Relaxed structures from a DFT study of the reaction Si-OH + H2O → Si-OH + H2O of one molecule with one Si-OH bond in amorphous SiO2 with one OH group to six Si (modelled as Si36O75H6)

They can include metastable forms, forms that only their symmetry keeps from distorting, and reference structures, such as a clean host or a free molecule. Many lattices were held, and may come from another functional. Learned potentials proposed many of the starting structures, and made any amorphous part.

A cell of the film with the gas or its products, at a minimum along the reaction's path (8 H, 76 O and 36 Si atoms), relaxed in r2SCAN+rVV10:
120
Lattice="11.6697 0.0801 -0.1627 0.0801 11.7104 -0.3259 -0.1618 -0.3244 12.2447" pbc="T T T"
O 9.57 11.692 -0.408
O 8.1 6.954 -0.186
O 2.092 2.772 -0.024
Si 1.968 4.392 0.124
O 1.659 8.447 0.13
O 0.405 4.971 0.18
O 0.173 1.002 0.345
Si 1.751 1.245 0.266
O 9.652 2.541 0.524
Si 5.414 2.648 0.555
O 7.019 2.69 0.708
O 4.896 1.125 0.808
Si 10.345 1.079 0.761
H 0.091 4.981 1.095
Si 8.302 7.098 1.4
O 2.432 0.694 1.626
O 4.761 3.574 1.689
Si 1.349 8.617 1.723
O 2.239 4.538 1.773
O 9.714 6.364 1.794
O 0.379 9.903 1.89
O 4.421 10.683 1.918
Si 3.999 0.521 2.024
O 8.468 8.614 1.993
O 7.009 6.418 2.131
O 0.583 7.257 2.199
O 10.371 0.78 2.352
Si 3.68 4.504 2.463
O 4.356 5.96 2.553
O 2.698 8.807 2.602
H 0.484 10.518 2.628
O 5.313 8.374 2.665
Si 10.923 6.833 2.792
Si 5.652 6.817 2.932
Si 4.15 9.453 2.927
O 4.244 1.299 3.403
Si 8.99 8.862 3.52
O 11.289 5.514 3.64
O 10.379 8.04 3.727
Si 10.749 1.32 3.822
O 11.034 2.913 3.755
O 3.462 3.838 3.923
O 9.206 10.402 3.882
O 0.445 0.468 4.473
Si 3.837 2.39 4.509
Si 10.731 4.294 4.52
O 5.904 6.588 4.521
O 4.242 9.959 4.475
O 7.93 8.247 4.552
O 7.056 0.147 4.934
O 9.574 1.077 4.912
O 9.143 4.429 4.884
Si 8.673 11.527 4.924
O 2.58 1.83 5.356
O 5.142 2.557 5.424
Si 6.975 7.35 5.462
H 6.353 0.223 5.593
Si 1.478 0.715 5.712
O 2.277 11.029 5.792
O 11.518 4.325 5.943
Si 3.799 10.462 5.945
Si 8.337 4.73 6.268
O 7.792 6.235 6.279
O 6.28 8.345 6.496
O 8.855 11.046 6.471
O 7.181 3.663 6.568
O 4.661 -0.014 6.828
Si 5.621 3.307 6.753
O 0.63 1.292 6.95
O 4.746 4.65 6.97
O 3.949 9.283 7.053
Si 11.009 4.602 7.446
O 9.397 4.667 7.503
Si 5.213 8.453 7.689
O 2.495 5.844 7.759
O 1.086 8.198 7.818
O 11.032 10.303 7.758
Si 9.725 11.265 7.812
O 5.413 2.258 7.97
Si 4.062 5.558 8.112
O 10.093 1.12 8.162
Si 11.562 1.761 8.152
O -0.068 5.879 8.21
O 4.742 7.006 8.197
Si 4.741 0.821 8.25
O 11.475 3.362 8.373
Si 1.303 6.711 8.405
Si 0.617 9.517 8.649
O 1.863 10.541 8.688
O 3.249 0.983 8.874
O 5.958 9.176 8.911
H 8.299 5.641 9.058
O 8.934 10.971 9.176
O 5.622 0.046 9.337
O 4.177 4.731 9.48
O 7.477 5.826 9.532
O 0.734 1.178 9.589
Si 2.063 0.262 9.693
Si 5.766 10.411 9.93
H 0.708 3.734 10.039
O 1.552 6.832 10.027
H 1.518 5.094 10.235
O 0.251 9.08 10.171
O 1.504 4.131 10.444
O 4.418 10.066 10.73
O 7.994 1.42 10.781
Si 8.291 -0.184 10.916
O 7.045 10.652 10.895
Si 4.472 4.469 11.039
Si 7.35 5.458 11.099
Si 0.629 7.767 11.056
O 10.935 7.066 11.241
H 3.883 10.736 11.177
O 2.285 0.081 11.287
O 4.821 2.889 11.329
O 8.142 4.057 11.388
O 5.776 5.327 11.465
H 11.072 6.179 11.638
O 3.19 4.888 11.927
Si 8.122 2.55 11.954

A cell of the film with the gas or its products, at a minimum along the reaction's path (8 H, 76 O and 36 Si atoms), relaxed in r2SCAN+rVV10:
120
Lattice="11.6697 0.0801 -0.1627 0.0801 11.7104 -0.3259 -0.1618 -0.3244 12.2447" pbc="T T T"
O 8.063 6.939 -0.248
O 1.664 8.612 0.106
O 0.19 0.991 0.232
Si 1.767 1.284 0.173
Si 1.875 4.406 0.203
O 9.667 2.54 0.405
Si 5.424 2.611 0.46
O 7.03 2.647 0.643
O 4.91 1.094 0.735
Si 10.374 1.067 0.67
H 10.958 3.712 0.714
O 0.154 3.914 1.235
Si 8.348 7.107 1.325
O 2.435 0.768 1.558
O 4.747 3.568 1.558
O 2.32 4.75 1.739
O 9.757 6.351 1.672
Si 1.374 8.638 1.709
O 4.371 10.662 1.825
Si 3.994 0.511 1.947
O 8.533 8.623 1.915
O 0.413 9.91 1.996
O 7.092 6.434 2.116
O 0.623 7.239 2.081
H 0.185 3.754 2.19
O 10.424 0.857 2.272
Si 3.762 4.534 2.401
O 4.486 5.948 2.546
O 5.368 8.391 2.615
O 2.74 8.748 2.577
Si 10.972 6.794 2.672
H 0.533 10.474 2.773
Si 5.747 6.849 2.919
Si 4.175 9.443 2.865
O 4.288 1.268 3.329
Si 9.078 8.867 3.439
O 11.315 5.5 3.573
O 10.432 7.993 3.628
O 11.1 2.949 3.735
Si 10.794 1.348 3.762
O 3.49 3.8 3.816
O 9.341 10.405 3.805
O 0.478 0.485 4.417
Si 3.885 2.366 4.428
O 4.274 9.979 4.399
Si 10.762 4.33 4.521
O 6 6.637 4.508
O 8.001 8.317 4.496
O 7.118 0.049 4.802
O 9.596 1.106 4.82
Si 8.743 11.516 4.832
O 9.17 4.426 4.86
O 2.63 1.823 5.283
O 5.204 2.548 5.323
H 6.421 0.236 5.445
Si 7.079 7.412 5.432
Si 1.515 0.726 5.663
O 2.301 11.027 5.724
O 11.546 4.409 5.931
Si 3.826 10.462 5.874
Si 8.376 4.769 6.246
O 7.927 6.309 6.237
O 8.923 11.088 6.392
O 7.151 3.777 6.513
O 6.366 8.39 6.468
Si 5.615 3.324 6.667
O 4.679 -0.013 6.755
O 4.635 4.6 6.847
O 0.679 1.325 6.893
O 3.984 9.262 6.956
O 9.419 4.633 7.487
Si 11.041 4.629 7.458
Si 5.235 8.43 7.61
O 11.119 10.381 7.658
Si 9.797 11.321 7.731
O 2.459 5.853 7.806
O 1.095 8.216 7.8
O 5.469 2.252 7.875
Si 4.038 5.53 8.028
O 4.771 6.957 8.042
O 10.142 1.181 8.098
O 11.561 6.016 8.061
Si 4.786 0.823 8.172
Si -0.045 1.733 8.272
O 11.577 3.401 8.335
Si 1.275 6.739 8.443
Si 0.676 9.577 8.581
O 1.964 10.553 8.608
O 3.309 1.018 8.817
O 5.921 9.122 8.883
H 8.253 5.653 9.028
O 9.007 10.987 9.091
O 5.667 0.015 9.238
O 4.242 4.667 9.363
O 0.777 1.154 9.523
O 7.413 5.807 9.483
Si 2.125 0.278 9.623
Si 5.785 10.395 9.858
O 1.493 6.944 10.051
O 0.28 9.242 10.124
O 8 1.402 10.692
O 4.448 10.105 10.694
Si 8.322 -0.201 10.822
H 1.022 5.361 10.838
O 7.09 10.618 10.792
Si 4.442 4.386 10.934
Si 0.612 7.941 11.043
Si 7.288 5.441 11.051
H 3.942 10.799 11.137
O 2.339 0.118 11.223
O 4.866 2.818 11.217
O 8.112 4.047 11.328
O 10.871 7.342 11.279
O 5.719 5.275 11.427
O 0.586 4.859 11.55
H 10.945 6.426 11.603
O 3.087 4.726 11.698
O 9.414 11.365 11.772
Si 8.101 2.531 11.859
O 1.928 2.495 12.119

A cell of the film after the reaction, with the volatile product taken out (6 H, 75 O and 36 Si atoms), relaxed in r2SCAN+rVV10:
117
Lattice="11.6697 0.0801 -0.1627 0.0801 11.7104 -0.3259 -0.1618 -0.3244 12.2447" pbc="T T T"
O 9.596 11.708 -0.447
O 8.037 6.981 -0.275
H 10.896 6.978 -0.324
O 1.999 2.882 -0.103
Si 2.022 4.479 0.102
O 1.661 8.577 0.144
Si 1.752 1.326 0.192
O 0.19 1.014 0.281
Si 5.43 2.607 0.447
O 9.665 2.554 0.498
O 7.024 2.712 0.649
O 4.944 1.078 0.718
Si 10.37 1.096 0.72
Si 8.32 7.133 1.301
O 4.67 3.554 1.503
O 2.462 0.837 1.564
O 9.747 6.391 1.603
O 2.275 4.758 1.674
Si 1.353 8.647 1.743
O 4.338 10.654 1.804
Si 4.011 0.514 1.933
O 8.502 8.644 1.902
O 0.402 9.927 2.005
O 7.072 6.438 2.093
O 0.589 7.261 2.118
O 10.413 0.801 2.307
Si 3.706 4.513 2.381
O 4.461 5.912 2.531
O 5.328 8.368 2.574
O 2.715 8.754 2.616
Si 10.93 6.78 2.665
H 0.517 10.51 2.769
Si 5.718 6.833 2.896
Si 4.161 9.439 2.857
O 4.344 1.261 3.308
Si 9.036 8.871 3.432
O 11.28 5.454 3.493
O 10.35 7.941 3.645
Si 10.809 1.301 3.784
O 11.161 2.877 3.767
O 3.41 3.758 3.77
O 9.348 10.392 3.82
O 0.483 0.397 4.42
Si 3.875 2.346 4.394
O 4.304 9.975 4.388
Si 10.784 4.279 4.46
O 5.965 6.632 4.487
O 7.909 8.371 4.46
O 9.186 4.347 4.805
O 7.137 0.059 4.866
O 9.622 1.077 4.862
Si 8.764 11.495 4.869
O 2.645 1.759 5.247
O 5.189 2.597 5.272
Si 7.065 7.397 5.399
H 6.432 0.132 5.522
Si 1.525 0.677 5.648
O 2.318 10.99 5.738
O 11.556 4.445 5.878
Si 3.851 10.455 5.864
O 7.988 6.297 6.117
Si 8.394 4.746 6.17
O 8.958 11.045 6.422
O 7.135 3.808 6.468
O 6.379 8.317 6.501
Si 5.6 3.361 6.617
O 4.702 -0.006 6.717
O 4.62 4.645 6.785
O 0.706 1.314 6.869
O 4.018 9.268 6.954
O 9.417 4.611 7.43
Si 11.039 4.629 7.398
Si 5.244 8.419 7.629
O 11.152 10.356 7.696
O 5.454 2.283 7.82
Si 9.836 11.307 7.753
O 2.443 5.807 7.896
O 1.15 8.194 7.883
Si 4.037 5.525 8.011
O 11.531 6.014 8.033
Si 4.828 0.832 8.132
O 10.185 1.165 8.093
O 4.733 6.967 8.082
Si -0.012 1.735 8.246
O -0.078 3.327 8.443
Si 1.248 6.701 8.506
Si 0.709 9.566 8.631
O 1.986 10.553 8.655
O 3.373 0.988 8.831
O 5.935 9.126 8.891
H 8.285 5.535 8.982
O 5.778 0.032 9.147
O 9.047 11.012 9.121
O 4.342 4.602 9.287
O 0.835 1.192 9.495
O 7.481 5.79 9.458
Si 2.164 0.289 9.637
Si 5.838 10.443 9.812
O 1.364 6.855 10.128
O 0.301 9.234 10.17
O 4.463 10.237 10.614
O 8.036 1.44 10.733
Si 8.358 -0.163 10.847
O 7.112 10.661 10.784
Si 4.522 4.359 10.855
H 0.55 5.279 10.997
Si 7.341 5.444 11.029
Si 0.571 7.932 11.102
O 2.346 0.19 11.244
O 4.859 2.79 11.195
H 4.096 10.934 11.172
O 8.169 4.074 11.352
O 5.764 5.249 11.387
O 10.788 7.44 11.357
O 3.132 4.774 11.553
Si 8.15 2.564 11.912
O 0.476 4.822 11.851

A cell of the film with the gas or its products, at a minimum along the reaction's path (8 H, 76 O and 36 Si atoms), relaxed in r2SCAN+rVV10:
120
Lattice="11.9688 -0.2539 -0.1469 -0.2523 11.9555 0.0988 -0.1467 0.0987 11.6706" pbc="T T T"
Si 11.325 1.623 -0.004
O 1.582 4.671 0.044
O 10.79 9.979 0.013
O 3.473 0.842 0.094
O 7.775 3.17 0.12
Si 8.055 4.775 0.306
O 0.936 1.623 0.428
O 5.175 3.306 0.371
Si 0.003 4.705 0.373
Si 4.919 9.142 0.366
O 6.618 5.482 0.568
O 4.852 10.767 0.649
Si 5.125 4.87 0.818
O 8.714 8.943 1.324
O 10.577 1.22 1.365
O 9.049 5.136 1.539
O 5.366 8.386 1.709
O 11.607 4.375 1.811
H 6.123 8.662 2.245
H 5.042 11.808 2.186
O 4.666 4.944 2.341
O 5.297 0.726 2.521
Si 10.786 0.234 2.63
Si 10.177 4.621 2.562
O 9.368 11.088 2.709
Si 8.994 9.52 2.81
O -0.031 11.64 2.785
O 2.749 0.272 2.897
H 6.816 1.301 3.22
O 9.563 3.308 3.282
Si 4.02 1.102 3.472
O 3.827 2.698 3.508
H 10.219 7.741 3.567
O 10.163 8.709 3.57
O 7.575 9.492 3.63
Si 1.295 11.365 3.65
Si 4.539 4.16 3.751
O 10.543 5.684 3.756
O 1.669 9.773 3.841
O 7.365 1.688 3.933
O 10.671 1.081 4.031
H 6.527 3.191 4.301
O 5.964 3.984 4.465
Si 10.144 2.523 4.579
O 3.598 5.13 4.631
H 7.192 1.104 4.688
O 1.049 5.694 4.888
O 4.021 9.827 4.942
O 4.31 0.557 4.989
Si 11.473 5.167 5.019
O 11.286 3.549 5.15
Si 2.542 9.181 5.106
Si 7.49 10.107 5.147
O 1.053 11.955 5.137
H 9.176 11.69 5.162
O 2.702 7.594 5.28
O 6.247 11.135 5.264
Si 2.529 5.983 5.454
O 8.838 10.88 5.568
Si 4.676 11.125 5.646
O 9.156 2.237 5.834
O 7.293 8.894 6.184
O 10.994 6.012 6.312
O 1.859 9.821 6.465
Si 0.969 11.198 6.556
O 11.417 10.518 6.673
O 2.663 5.5 7.006
O 8.487 6.718 7.044
Si 8.668 2.931 7.224
O 7.081 3.186 7.186
O 4.418 10.986 7.231
O 9.426 4.316 7.426
Si 9.811 5.86 7.409
Si 8.117 8.245 7.407
O 1.953 2.979 7.476
O 1.754 0.286 7.563
O 4.505 3.645 7.596
O 9.52 8.994 7.659
Si 2.995 4.168 7.878
Si 10.478 10.233 7.946
O 5.613 1.242 8.005
O 11.655 1.56 8.073
Si 5.805 2.838 8.106
Si 1.309 1.699 8.225
H 2.251 9.15 8.317
O 9.63 11.544 8.339
O 9.064 2.007 8.495
Si 5.075 11.677 8.53
Si 10.303 1.029 8.816
O 10.365 6.323 8.848
O 7.228 8.352 8.752
O 6.424 10.871 8.915
O 2.607 9.258 9.211
O 11.471 9.905 9.177
O 2.826 4.475 9.453
O 6.112 3.221 9.647
O 1.872 1.692 9.731
Si 6.893 9.575 9.762
O 4.121 11.659 9.836
O 2.048 6.842 10.162
O 10.594 0.892 10.406
Si 9.934 6.368 10.398
Si 2.198 8.406 10.515
O 8.628 5.431 10.637
O 8.209 10.041 10.587
Si 2.552 5.429 10.723
O 9.564 7.855 10.845
O 5.775 9.037 10.782
Si -0.021 10.199 10.863
O 1.026 11.392 11.103
Si 1.833 0.938 11.155
Si 6.213 2.722 11.181
O 0.767 8.831 11.161
Si 4.662 0.186 11.259
O 5.989 1.124 11.279
O 11.03 3.281 11.257
O 11.19 5.887 11.28
O 3.909 5.709 11.546
Si 9.247 9.26 11.543
O 3.32 8.689 11.64

A cell of the film with the gas or its products, at a minimum along the reaction's path (8 H, 76 O and 36 Si atoms), relaxed in r2SCAN+rVV10:
120
Lattice="11.9688 -0.2539 -0.1469 -0.2523 11.9555 0.0988 -0.1467 0.0987 11.6706" pbc="T T T"
Si 11.24 1.661 0.026
O 3.904 5.68 0
O 3.42 0.883 0.141
O 1.431 4.728 0.085
O 7.631 3.266 0.204
O 5.023 3.363 0.285
Si 11.834 4.495 0.322
Si 4.925 9.166 0.3
O 0.868 1.724 0.401
Si 7.893 4.857 0.49
O 4.809 10.757 0.659
O 6.435 5.523 0.827
Si 4.933 4.849 0.91
H 7.301 0.081 1.138
O 10.541 1.158 1.394
O 8.992 8.778 1.398
H 6.061 7.647 1.522
O 5.607 8.496 1.598
O 8.907 5.14 1.725
O 11.505 4.386 1.914
O 7.374 -0.073 2.093
H 6.921 10.942 2.335
O 4.385 4.796 2.399
Si 10.948 0.208 2.644
H 6.198 0.844 2.695
Si 10.079 4.59 2.679
O 0.258 11.926 2.728
O 9.814 10.842 2.793
O 5.524 1.538 2.939
Si 9.242 9.345 2.9
O 3.053 0.417 3.01
O 9.497 3.227 3.336
O 7.798 9.496 3.642
O 10.275 8.438 3.734
Si 1.511 11.578 3.671
Si 4.171 1.325 3.779
H 10.248 7.467 3.751
Si 4.41 4.273 3.93
O 10.459 5.599 3.915
O 1.755 9.964 3.873
O 10.687 1.027 4.05
O 3.642 2.839 4.064
H 6.422 3.39 4.25
O 5.934 4.194 4.475
Si 10.128 2.447 4.612
O 3.633 5.417 4.749
O 1.409 0.203 5.046
O 1.013 5.63 4.986
O 4.06 9.793 5.04
Si 11.442 5.084 5.144
Si 7.606 10.117 5.136
H 9.332 11.648 5.145
O 4.41 0.539 5.192
O 11.249 3.461 5.227
Si 2.526 9.306 5.166
O 6.308 11.069 5.182
O 2.472 7.718 5.363
Si 2.445 6.11 5.562
O 8.9 10.935 5.634
Si 4.791 11.069 5.717
O 9.022 2.161 5.761
O 7.402 8.905 6.181
O 10.991 5.91 6.459
O 1.874 10.005 6.507
O 11.443 10.743 6.635
Si 1.013 11.393 6.553
O 6.956 3.109 7.143
O 2.612 5.637 7.113
Si 8.541 2.854 7.16
O 8.493 6.741 7.167
O 9.267 4.261 7.331
O 4.608 10.873 7.313
Si 8.229 8.313 7.422
O 1.842 3.142 7.526
Si 9.743 5.771 7.49
O 1.785 0.448 7.593
O 9.691 8.98 7.568
O 4.429 3.739 7.66
Si 10.559 10.279 7.898
O 5.403 1.282 8.035
Si 2.926 4.283 7.954
O 11.609 1.59 8.13
Si 5.699 2.854 8.119
Si 1.27 1.825 8.27
O 8.982 1.947 8.427
H 2.21 9.26 8.357
O 9.641 11.498 8.422
Si 5.072 11.709 8.606
Si 10.244 1.029 8.831
O 7.381 8.574 8.769
O 10.259 6.07 8.985
O 11.593 9.925 9.092
O 6.497 11.089 9.08
O 2.628 9.264 9.229
O 2.776 4.548 9.539
O 6.111 3.209 9.646
O 1.875 1.838 9.76
Si 6.92 9.71 9.817
O 4.087 11.673 9.892
O 1.934 6.891 10.21
O 10.479 0.97 10.431
Si 9.81 6.402 10.492
Si 2.179 8.448 10.539
O 5.688 9.079 10.641
O 9.586 7.976 10.682
Si 2.429 5.489 10.797
O 8.11 10.102 10.846
Si -0.001 10.28 10.806
O 8.422 5.633 10.857
O 0.995 11.512 11.033
Si 1.8 1.044 11.161
Si 6.119 2.77 11.198
O 0.781 8.938 11.201
Si 4.597 0.195 11.325
O 5.922 1.167 11.374
O 10.877 3.332 11.358
O 11.012 5.951 11.461
Si 9.296 9.285 11.573
O 10.648 10.178 11.592
O 3.319 8.67 11.658

A cell of the film after the reaction, with the volatile product taken out (6 H, 75 O and 36 Si atoms), relaxed in r2SCAN+rVV10:
117
Lattice="11.9688 -0.2539 -0.1469 -0.2523 11.9555 0.0988 -0.1467 0.0987 11.6706" pbc="T T T"
Si 11.302 1.67 -0.009
O 4.024 5.675 0.017
O 10.865 10.044 0.007
O 3.48 0.926 0.107
O 7.782 3.248 0.12
O 1.573 4.694 0.053
Si 8.057 4.849 0.329
O 0.914 1.672 0.418
O 5.174 3.385 0.36
Si -0.001 4.741 0.397
Si 4.972 9.227 0.411
O 6.623 5.557 0.591
O 4.878 10.845 0.695
Si 5.148 4.922 0.883
O 8.85 8.909 1.336
O 10.573 1.242 1.365
O 9.055 5.185 1.566
O 11.61 4.39 1.836
O 5.425 8.467 1.752
H 5.649 0.156 2.306
H 6.165 8.759 2.303
O 4.794 4.95 2.433
Si 10.855 0.262 2.622
O 5.443 1.043 2.632
Si 10.175 4.64 2.576
O 9.5 11.056 2.712
Si 9.103 9.495 2.826
O 0.089 11.775 2.77
O 2.877 0.414 2.956
O 9.552 3.314 3.272
Si 4.144 1.231 3.584
H 10.293 7.709 3.604
O 10.25 8.678 3.61
O 7.671 9.49 3.624
O 3.868 2.814 3.747
Si 1.4 11.513 3.667
O 10.546 5.686 3.783
Si 4.589 4.275 3.879
O 1.746 9.915 3.864
O 10.68 1.103 4.026
O 6.051 4.165 4.547
Si 10.147 2.542 4.567
O 3.616 5.29 4.672
O 1.05 5.703 4.947
O 1.346 0.137 5.05
O 4.084 9.844 4.996
O 4.386 0.58 5.068
Si 11.47 5.176 5.051
Si 2.572 9.288 5.14
Si 7.56 10.122 5.136
O 11.273 3.555 5.174
O 6.315 11.135 5.227
H 9.226 11.711 5.176
O 2.62 7.694 5.324
H 6.217 3.851 5.447
Si 2.513 6.084 5.507
O 8.916 10.882 5.561
O 9.061 2.263 5.741
Si 4.771 11.141 5.681
O 7.363 8.915 6.186
O 10.976 6.018 6.336
O 1.91 9.963 6.49
Si 1.007 11.327 6.561
O 11.459 10.622 6.667
O 7.013 3.217 7.127
O 2.681 5.609 7.061
O 8.487 6.751 7.136
Si 8.612 2.935 7.157
O 4.539 10.988 7.273
O 9.365 4.321 7.375
Si 9.799 5.855 7.437
Si 8.169 8.306 7.437
O 1.913 3.12 7.522
O 1.769 0.418 7.578
O 4.494 3.71 7.595
O 9.603 9.014 7.646
Si 2.998 4.269 7.924
Si 10.534 10.277 7.935
O 5.573 1.3 8.055
O 11.634 1.638 8.088
Si 5.776 2.886 8.133
Si 1.293 1.814 8.249
H 2.298 9.228 8.341
O 9.657 11.565 8.347
O 9.012 2 8.415
Si 5.105 11.723 8.586
Si 10.278 1.071 8.801
O 7.287 8.481 8.778
O 10.407 6.248 8.874
O 6.487 11 9.013
O 2.704 9.274 9.218
O 11.537 9.949 9.158
O 2.909 4.556 9.509
O 6.141 3.297 9.647
O 1.871 1.812 9.748
Si 6.954 9.678 9.819
O 4.131 11.695 9.879
O 2.081 6.894 10.217
O 10.542 0.968 10.397
Si 9.965 6.414 10.413
Si 2.27 8.461 10.538
O 8.627 5.534 10.674
O 8.271 10.119 10.652
Si 2.573 5.483 10.789
O 9.651 7.94 10.763
O 5.839 9.121 10.832
Si 0.043 10.263 10.845
O 1.072 11.474 11.056
Si 1.848 1.024 11.155
Si 6.22 2.794 11.191
O 0.84 8.91 11.165
Si 4.67 0.248 11.3
O 5.991 1.2 11.285
O 11.007 3.334 11.271
O 11.194 5.943 11.338
Si 9.334 9.304 11.547
O 3.389 8.745 11.663

A cell of the film with the gas or its products, at a minimum along the reaction's path (8 H, 76 O and 36 Si atoms), relaxed in r2SCAN+rVV10:
120
Lattice="11.9688 -0.2539 -0.1469 -0.2523 11.9555 0.0988 -0.1467 0.0987 11.6706" pbc="T T T"
Si 11.263 1.601 -0.039
O 1.534 4.599 0.043
O 3.972 5.58 0.001
O 10.857 9.973 -0.046
O 3.448 0.867 0.063
O 7.75 3.177 0.073
Si 8.018 4.78 0.279
O 0.874 1.597 0.39
O 5.147 3.303 0.36
Si -0.039 4.666 0.375
Si 4.946 9.157 0.359
O 6.582 5.487 0.531
O 4.829 10.772 0.652
Si 5.114 4.85 0.856
O 10.533 1.173 1.335
O 8.835 8.851 1.291
O 9.007 5.116 1.523
O 5.407 8.394 1.693
O 11.558 4.317 1.813
H 5.619 0.086 2.275
H 6.138 8.692 2.253
O 4.787 4.902 2.413
Si 10.12 4.574 2.542
Si 10.82 0.202 2.598
O 5.417 0.977 2.595
O 9.477 10.986 2.685
O 0.059 11.724 2.749
Si 9.079 9.425 2.787
O 2.851 0.36 2.92
O 9.495 3.25 3.243
Si 4.121 1.176 3.548
H 10.252 7.628 3.569
O 10.218 8.599 3.572
O 7.642 9.418 3.579
Si 1.374 11.465 3.639
O 3.851 2.76 3.707
O 10.483 5.628 3.745
O 1.707 9.866 3.843
Si 4.556 4.228 3.856
O 10.634 1.045 3.998
Si 10.1 2.485 4.538
O 6.01 4.127 4.544
O 3.56 5.231 4.636
O 0.996 5.664 4.88
O 1.331 0.098 5.021
O 4.36 0.521 5.031
Si 11.422 5.124 5.005
O 4.041 9.783 4.973
O 11.227 3.502 5.134
Si 2.528 9.23 5.119
Si 7.526 10.052 5.089
H 9.19 11.644 5.138
O 6.279 11.062 5.175
O 2.571 7.639 5.303
H 6.158 3.849 5.458
Si 2.455 6.024 5.471
O 8.877 10.815 5.522
Si 4.74 11.081 5.642
O 9.019 2.206 5.718
O 7.33 8.846 6.143
O 10.934 5.965 6.294
O 1.868 9.912 6.47
Si 0.968 11.282 6.526
O 11.413 10.579 6.604
O 2.582 5.541 7.02
Si 8.57 2.881 7.134
O 6.974 3.173 7.112
O 8.456 6.691 7.125
O 4.524 10.931 7.238
O 9.335 4.261 7.346
Si 9.772 5.793 7.408
Si 8.141 8.249 7.396
O 1.883 3.055 7.474
O 1.72 0.355 7.562
O 4.445 3.656 7.551
O 9.569 8.963 7.608
Si 2.955 4.223 7.891
Si 10.498 10.233 7.879
O 5.527 1.257 8.026
O 11.594 1.59 8.055
Si 5.724 2.847 8.105
Si 1.254 1.767 8.214
H 2.249 9.198 8.3
O 9.62 11.514 8.303
O 8.97 1.945 8.392
H 4.187 7.494 8.533
Si 5.08 11.679 8.549
O 4.742 6.705 8.638
O 7.253 8.438 8.74
Si 10.241 1.018 8.768
O 10.392 6.181 8.842
H 5.597 7.046 8.936
O 6.473 10.969 8.977
O 2.761 9.054 9.11
O 11.518 9.908 9.091
O 2.826 4.452 9.483
O 6.078 3.246 9.625
O 1.827 1.767 9.716
Si 6.942 9.65 9.781
O 4.098 11.615 9.836
O 1.998 6.789 10.222
O 10.507 0.899 10.363
Si 9.941 6.344 10.379
Si 2.252 8.352 10.48
O 8.595 5.472 10.629
O 8.264 10.069 10.611
O 9.624 7.875 10.717
Si 2.531 5.383 10.763
O 5.822 9.077 10.78
Si 0.025 10.214 10.778
O 1.055 11.419 10.998
Si 1.813 0.973 11.115
O 0.834 8.865 11.069
O 5.954 1.128 11.24
Si 6.178 2.726 11.161
O 10.963 3.265 11.244
Si 4.631 0.179 11.258
O 11.159 5.872 11.316
Si 9.321 9.24 11.503
O 3.378 8.65 11.594

A cell of the film with the gas or its products, at a minimum along the reaction's path (8 H, 76 O and 36 Si atoms), relaxed in r2SCAN+rVV10:
120
Lattice="11.9688 -0.2539 -0.1469 -0.2523 11.9555 0.0988 -0.1467 0.0987 11.6706" pbc="T T T"
Si 11.332 1.575 -0.063
O 3.497 0.774 0.029
O 10.923 9.953 0.024
O 7.819 3.13 0.071
O 3.678 8.496 0.131
O 0.948 1.568 0.348
O 5.213 3.264 0.336
Si 0.038 4.643 0.348
Si 8.097 4.736 0.272
O 6.662 5.439 0.531
Si 5.114 9.145 0.462
O 4.944 10.768 0.694
Si 5.193 4.807 0.852
O 10.615 1.152 1.318
O 8.93 8.787 1.348
O 9.097 5.084 1.499
O 11.653 4.303 1.787
O 5.659 8.437 1.786
H 5.676 0.072 2.263
O 4.858 4.863 2.402
H 6.365 8.769 2.362
Si 10.215 4.557 2.52
Si 10.921 0.181 2.578
O 5.507 0.96 2.609
O 9.584 10.959 2.683
O 0.166 11.718 2.71
Si 9.202 9.397 2.825
O 2.932 0.405 2.959
O 9.593 3.229 3.212
Si 4.228 1.168 3.585
H 10.406 7.625 3.596
O 10.357 8.594 3.605
O 7.77 9.401 3.624
Si 1.462 11.471 3.638
O 10.573 5.616 3.713
O 3.979 2.748 3.77
O 1.872 9.889 3.793
Si 4.611 4.248 3.87
O 10.733 1.026 3.977
Si 10.202 2.468 4.507
O 6.052 4.245 4.597
O 3.537 5.22 4.565
O 4.252 9.773 4.894
O 1.329 0.068 5.013
Si 11.463 5.119 5.011
O 1.026 5.743 4.978
O 4.482 0.493 5.059
O 11.33 3.485 5.098
Si 2.719 9.252 5.053
Si 7.673 10.048 5.131
O 2.752 7.659 5.201
O 6.455 11.097 5.214
H 9.363 11.603 5.153
H 6.217 3.835 5.456
Si 2.524 6.079 5.465
O 9.048 10.779 5.547
Si 4.9 11.056 5.636
O 9.112 2.209 5.679
O 7.432 8.842 6.174
O 10.829 5.867 6.279
O 2.146 9.995 6.389
Si 1.131 11.247 6.526
O 11.638 10.446 6.729
O 2.774 5.564 6.994
Si 8.639 2.776 7.128
O 7.033 3.029 7.082
O 8.414 6.615 7.191
O 4.701 10.869 7.237
Si 9.733 5.714 7.441
Si 8.217 8.205 7.425
O 1.883 0.374 7.523
O 1.936 3.086 7.468
O 9.33 4.169 7.49
O 0.828 7.808 7.452
O 4.529 3.642 7.563
O 9.693 8.831 7.572
Si 3.035 4.229 7.861
H 1.514 8.311 7.921
Si 10.684 10.029 7.944
O 11.694 1.51 8.04
O 5.51 1.226 8.104
Si 5.792 2.803 8.108
H 0.399 7.268 8.13
Si 1.355 1.756 8.186
O 9.05 1.744 8.302
O 9.83 11.335 8.376
Si 5.194 11.628 8.561
Si 10.352 0.889 8.744
O 10.433 6.163 8.831
O 7.364 8.459 8.772
O 6.592 10.983 9.044
O 11.577 9.593 9.219
O 2.655 9.154 9.322
O 2.924 4.541 9.443
H 3.028 10.05 9.353
O 6.186 3.241 9.608
O 1.947 1.779 9.686
Si 7.039 9.635 9.828
O 4.171 11.466 9.835
O 10.569 0.873 10.35
O 2.106 6.855 10.3
Si 9.998 6.32 10.378
O 8.665 5.427 10.618
Si 2.357 8.386 10.721
O 8.337 10.05 10.694
Si 2.607 5.404 10.765
O 9.685 7.841 10.759
O 5.897 9.072 10.813
Si 0.099 10.132 10.871
O 1.065 11.417 10.866
Si 1.87 0.943 11.062
Si 6.25 2.696 11.139
Si 4.702 0.118 11.249
O 5.994 1.099 11.169
O 11.041 3.241 11.224
O 11.244 5.847 11.279
O 0.974 8.892 11.401
Si 9.397 9.204 11.56
O 1.465 4.681 11.677
O 3.923 5.652 11.655
